Relaxed crystal structures

Y4AlSe3 (Pm-3m), relaxed in r2SCAN:
{"group": "Pm-3m", "cell": {"a": 5.832}, "sites": [["Y", "1a", 0, 0, 0], ["Y", "3c", 0, 0.5, 0.5], ["Al", "1b", 0.5, 0.5, 0.5], ["Se", "3d", 0.5, 0, 0]]}

Ca4Al2As2Se3 (R-3m), relaxed in r2SCAN:
{"group": "R-3m", "cell": {"a": 4.085, "c": 56.512}, "sites": [["Se", "3a", 0, 0, 0], ["Ca", "6c", 0, 0, 0.3025], ["Se", "6c", 0, 0, 0.3951], ["Ca", "6c", 0, 0, 0.0926], ["As", "6c", 0, 0, 0.207], ["Al", "6c", 0, 0, 0.4774]]}

Ca4Al2Sb2Se3 (R-3m), relaxed in r2SCAN:
{"group": "R-3m", "cell": {"a": 4.253, "c": 57.346}, "sites": [["Se", "3a", 0, 0, 0], ["Ca", "6c", 0, 0, 0.3037], ["Se", "6c", 0, 0, 0.3925], ["Ca", "6c", 0, 0, 0.0886], ["Sb", "6c", 0, 0, 0.2085], ["Al", "6c", 0, 0, 0.4777]]}

Ca4Al2Sb2Se3 (R-3m), relaxed in r2SCANh:
{"group": "R-3m", "cell": {"a": 4.252, "c": 57.254}, "sites": [["Se", "3a", 0, 0, 0], ["Ca", "6c", 0, 0, 0.3037], ["Se", "6c", 0, 0, 0.3926], ["Ca", "6c", 0, 0, 0.0887], ["Sb", "6c", 0, 0, 0.2084], ["Al", "6c", 0, 0, 0.4777]]}

Sr4Al2Sb2Se3 (R-3m), relaxed in r2SCAN:
{"group": "R-3m", "cell": {"a": 4.409, "c": 59.813}, "sites": [["Se", "3a", 0, 0, 0], ["Sr", "6c", 0, 0, 0.3029], ["Se", "6c", 0, 0, 0.3942], ["Sr", "6c", 0, 0, 0.0912], ["Sb", "6c", 0, 0, 0.2052], ["Al", "6c", 0, 0, 0.4787]]}

Li8Sr2Al2Sb2Se5 (R-3m), relaxed in r2SCAN:
{"group": "R-3m", "cell": {"a": 4.314, "c": 79.875}, "sites": [["Se", "3a", 0, 0, 0], ["Li", "6c", 0, 0, 0.3227], ["Li", "6c", 0, 0, 0.0324], ["Se", "6c", 0, 0, 0.2904], ["Li", "6c", 0, 0, 0.3869], ["Li", "6c", 0, 0, 0.2581], ["Se", "6c", 0, 0, 0.4193], ["Sr", "6c", 0, 0, 0.1092], ["Sb", "6c", 0, 0, 0.1961], ["Al", "6c", 0, 0, 0.484]]}

Yb4Al2Sb2Se3 (R-3m), relaxed in r2SCAN:
{"group": "R-3m", "cell": {"a": 4.21, "c": 56.439}, "sites": [["Se", "3a", 0, 0, 0], ["Yb", "6c", 0, 0, 0.3041], ["Se", "6c", 0, 0, 0.3921], ["Yb", "6c", 0, 0, 0.0878], ["Sb", "6c", 0, 0, 0.2094], ["Al", "6c", 0, 0, 0.4773]]}

Ca4Al2Sb2Se3 (P63/mmc), relaxed in r2SCAN:
{"group": "P6_3/mmc", "cell": {"a": 4.245, "c": 38.353}, "sites": [["Se", "2a", 0, 0, 0], ["Ca", "4f", "1/3", "2/3", 0.0443], ["Se", "4f", "2/3", "1/3", 0.0886], ["Ca", "4e", 0, 0, 0.1327], ["Sb", "4f", "1/3", "2/3", 0.187], ["Al", "4f", "2/3", "1/3", 0.2165]]}

LiSrYbAlSbSe2 (R-3m), relaxed in r2SCAN:
{"group": "R-3m", "cell": {"a": 4.293, "c": 68.913}, "sites": [["Li", "6c", 0, 0, 0.3459], ["Se", "6c", 0, 0, 0.3083], ["Yb", "6c", 0, 0, 0.0492], ["Se", "6c", 0, 0, 0.4061], ["Sr", "6c", 0, 0, 0.2334], ["Sb", "6c", 0, 0, 0.1324], ["Al", "6c", 0, 0, 0.4815]]}

LiSrYbAlSbSe2 (P63/mmc), relaxed in r2SCAN:
{"group": "P6_3/mmc", "cell": {"a": 4.287, "c": 46.065}, "sites": [["Li", "4f", "1/3", "2/3", 0.0188], ["Se", "4f", "2/3", "1/3", 0.0375], ["Yb", "4e", 0, 0, 0.0736], ["Se", "4f", "1/3", "2/3", 0.1089], ["Sr", "4f", "2/3", "1/3", 0.1497], ["Sb", "4e", 0, 0, 0.1983], ["Al", "4f", "1/3", "2/3", 0.2221]]}

LiSrCaAlSbSe2 (R-3m), relaxed in r2SCAN:
{"group": "R-3m", "cell": {"a": 4.314, "c": 69.133}, "sites": [["Li", "6c", 0, 0, 0.3458], ["Se", "6c", 0, 0, 0.3084], ["Ca", "6c", 0, 0, 0.0492], ["Se", "6c", 0, 0, 0.4068], ["Sr", "6c", 0, 0, 0.2331], ["Sb", "6c", 0, 0, 0.1326], ["Al", "6c", 0, 0, 0.4815]]}

Ca4Al2Sb2Se3 (C2/m), relaxed in r2SCAN:
{"group": "C2/m", "cell": {"a": 14.329, "b": 4.268, "c": 11.559, "beta": 122.36}, "sites": [["Al", "4i", 0.0028, 0, 0.893], ["Sb", "4i", 0.6118, 0, 0.8881], ["Se", "4i", 0.8073, 0, 0.6831], ["Se", "2c", 0, 0, 0.5], ["Ca", "4i", 0.4046, 0, 0.5892], ["Ca", "4i", 0.2128, 0, 0.7817]]}

Ca4Al2Sb2Se3 (P-3m1), relaxed in r2SCAN:
{"group": "P-3m1", "cell": {"a": 4.247, "c": 38.348}, "sites": [["Ca", "1a", 0, 0, 0], ["Sb", "2d", "1/3", "2/3", 0.054], ["Al", "2d", "2/3", "1/3", 0.0835], ["Al", "2d", "2/3", "1/3", 0.1506], ["Sb", "2d", "1/3", "2/3", 0.1801], ["Ca", "2c", 0, 0, 0.2344], ["Se", "2d", "2/3", "1/3", 0.2784], ["Ca", "2d", "1/3", "2/3", 0.3228], ["Se", "2c", 0, 0, 0.3671], ["Ca", "2d", "2/3", "1/3", 0.4114], ["Se", "2d", "1/3", "2/3", 0.4557], ["Ca", "1b", 0, 0, 0.5]]}
